Relaxed structures: AgTa0.25Sb0.75O3/PbSn0.25Ti0.75O3 on AgTa0.25Sb0.75O3(001)

Each layer is strained to the substrate's lattice, and an alloy is one ordered cell. In a superlattice, the layers' middles were held while the interfaces relaxed.

Bulk AgTa0.25Sb0.75O3, strained in its (001) plane, started from a⁻a⁻c⁺ tilts (AgTa0.25Sb0.75O3), relaxed in r2SCAN:
{"group": "P-1", "cell": {"a": 5.529, "b": 5.529, "c": 7.802, "alpha": 90.05, "beta": 90.48, "gamma": 90.0}, "sites": [["Ag", "2i", 0.005, 0.5025, 0.7516], ["Ag", "2i", 0.4959, 0.9983, 0.2477], ["O", "2i", 0.0003, 0.0648, 0.251], ["O", "2i", 0.2095, 0.7091, 0.4612], ["O", "2i", 0.2243, 0.2766, 0.9682], ["O", "2i", 0.2763, 0.7746, 0.0332], ["O", "2i", 0.2905, 0.21, 0.5379], ["O", "2i", 0.4962, 0.5763, 0.7495], ["Sb", "1b", 0, 0, 0.5], ["Sb", "1e", 0.5, 0.5, 0], ["Sb", "1h", 0.5, 0.5, 0.5], ["Ta", "1a", 0, 0, 0]]}

Bulk AgTa0.25Sb0.75O3, strained in its (001) plane, started from a⁻a⁻c⁻ tilts (AgTa0.25Sb0.75O3), relaxed in r2SCAN:
{"group": "P-1", "cell": {"a": 5.529, "b": 5.529, "c": 7.801, "alpha": 90.06, "beta": 90.48, "gamma": 90.0}, "sites": [["Ag", "2i", 0.005, 0.5026, 0.7516], ["Ag", "2i", 0.4958, 0.9982, 0.2476], ["O", "2i", 0.0001, 0.0648, 0.251], ["O", "2i", 0.2096, 0.7092, 0.4611], ["O", "2i", 0.2243, 0.2767, 0.9683], ["O", "2i", 0.2762, 0.7745, 0.0332], ["O", "2i", 0.2904, 0.2101, 0.5379], ["O", "2i", 0.4961, 0.5764, 0.7495], ["Sb", "1b", 0, 0, 0.5], ["Sb", "1e", 0.5, 0.5, 0], ["Sb", "1h", 0.5, 0.5, 0.5], ["Ta", "1a", 0, 0, 0]]}

Bulk PbSn0.25Ti0.75O3, strained in its (001) plane, started from a⁻a⁻c⁻ tilts (PbSn0.25Ti0.75O3), relaxed in r2SCAN:
{"group": "P-1", "cell": {"a": 5.529, "b": 5.529, "c": 8.069, "alpha": 90.03, "beta": 90.09, "gamma": 90.0}, "sites": [["O", "2i", 0.0008, 0.0102, 0.7436], ["O", "2i", 0.2123, 0.3003, 0.004], ["O", "2i", 0.2352, 0.7349, 0.5035], ["O", "2i", 0.2651, 0.2351, 0.496], ["O", "2i", 0.3002, 0.7877, 0.9962], ["O", "2i", 0.4991, 0.4908, 0.7485], ["Pb", "2i", 0.0009, 0.4985, 0.7435], ["Pb", "2i", 0.4999, 0.9973, 0.2565], ["Sn", "1a", 0, 0, 0], ["Ti", "1b", 0, 0, 0.5], ["Ti", "1e", 0.5, 0.5, 0], ["Ti", "1h", 0.5, 0.5, 0.5]]}

A superlattice of the two layers (11 Ag, 72 O, 13 Pb, 8 Sb, 3 Sn, 3 Ta and 10 Ti atoms), relaxed in r2SCAN:
120
Lattice="5.529 0 0 0 5.529 0 -0.0147 -0.2243 47.6774" pbc="T T T"
Ta 5.519 0.04 0.033
Ti 2.72 2.833 0.05
O 4.053 1.262 0.077
O 4.246 4 0.051
Ag 5.522 2.704 1.851
O 2.448 2.805 1.943
Ag 2.783 5.457 1.851
O 0.327 -0.001 1.966
O 3.9 1.104 3.591
O 4.397 3.87 3.61
Sb 2.765 2.731 3.89
Sb 5.524 5.494 3.91
O 1.135 1.592 4.157
O 1.623 4.355 4.185
O 3.174 2.688 5.842
O 5.169 5.484 5.847
Ag 2.771 -0.017 5.859
Ag 0.006 2.74 5.862
O 1.239 3.938 7.543
O 1.522 1.177 7.554
Sb 2.757 2.699 7.802
Ta 5.522 5.464 7.802
O 3.992 4.221 8.05
O 4.275 1.46 8.061
Ag 5.511 2.66 9.734
Ag 2.742 5.419 9.74
O 2.334 2.703 9.757
O 0.349 5.449 9.76
O 3.91 1.063 11.4
O 4.357 3.827 11.407
Sb 2.754 2.666 11.703
Sb 5.518 5.431 11.703
O 1.15 1.505 11.998
O 1.597 4.27 12.005
O 3.174 2.629 13.649
O 5.158 5.413 13.645
Ag -0.003 2.673 13.672
Ag 2.766 5.442 13.666
O 1.523 1.098 15.327
O 1.218 3.856 15.385
Sb 2.751 2.628 15.601
Ta 5.511 5.405 15.594
O 4.282 1.407 15.823
O 3.969 4.162 15.861
O 0.302 -0.064 17.544
Ag 5.521 2.597 17.524
Ag 2.741 5.365 17.525
O 2.355 2.5 17.553
O 4.354 3.754 19.148
O 3.871 0.949 19.348
Sb 2.75 2.597 19.502
Sb 5.518 5.357 19.476
O 1.622 4.232 19.604
O 1.138 1.432 19.851
O 3.035 2.723 21.439
O 5.265 5.152 21.416
Ag 5.479 2.618 21.603
Pb 2.742 5.35 21.611
O 1.202 1.457 23.335
O 1.593 4.162 23.489
Sn 5.512 5.36 23.488
O 3.909 1.074 23.589
Ti 2.757 2.577 23.557
O 4.218 3.827 23.717
Pb 0.032 2.481 25.548
O 2.606 2.59 25.509
Pb 2.773 5.199 25.538
O 0.1 -0.043 25.565
O 4.085 4.053 27.443
O 4.171 1.298 27.48
Ti 2.758 2.482 27.543
Ti -0.001 5.263 27.506
O 1.38 1.235 27.607
O 1.344 3.988 27.553
O 5.429 -0.122 29.479
Pb -0.003 2.475 29.477
O 2.802 2.64 29.519
Pb 2.774 5.221 29.48
O 1.156 1.463 31.512
Ti 2.746 2.567 31.541
O 1.642 4.158 31.505
Sn 5.511 5.332 31.541
O 3.851 0.977 31.577
O 4.337 3.672 31.569
Pb -0.003 2.565 33.61
O 2.695 2.574 33.57
O 0.04 5.319 33.609
Pb 2.738 5.323 33.61
O 4.212 1.262 35.538
O 4.046 4.025 35.548
O 1.448 1.096 35.602
Ti 2.747 2.561 35.575
O 1.283 3.86 35.611
Ti 5.512 5.325 35.575
Pb 5.497 2.557 37.54
Pb 2.757 5.327 37.539
O 5.454 5.332 37.541
O 2.8 2.547 37.58
O 3.857 0.953 39.649
O 1.181 1.421 39.577
Ti 2.729 2.569 39.612
O 4.347 3.647 39.648
O 1.633 4.122 39.563
Sn 5.511 5.322 39.612
O 2.705 2.481 41.643
Pb 2.731 -0.047 41.673
Pb 5.465 2.67 41.682
O 0.067 5.216 41.687
O 4.126 1.087 43.587
O 4.165 3.849 43.603
Ti 5.498 -0.134 43.654
O 1.389 1.083 43.723
Ti 2.734 2.648 43.677
O 1.354 3.86 43.74
Pb 2.723 -0.028 45.621
O 2.906 2.449 45.633
Pb 5.448 2.684 45.619
O 5.383 5.241 45.666
O 1.442 3.942 47.445
O 1.326 1.184 47.452
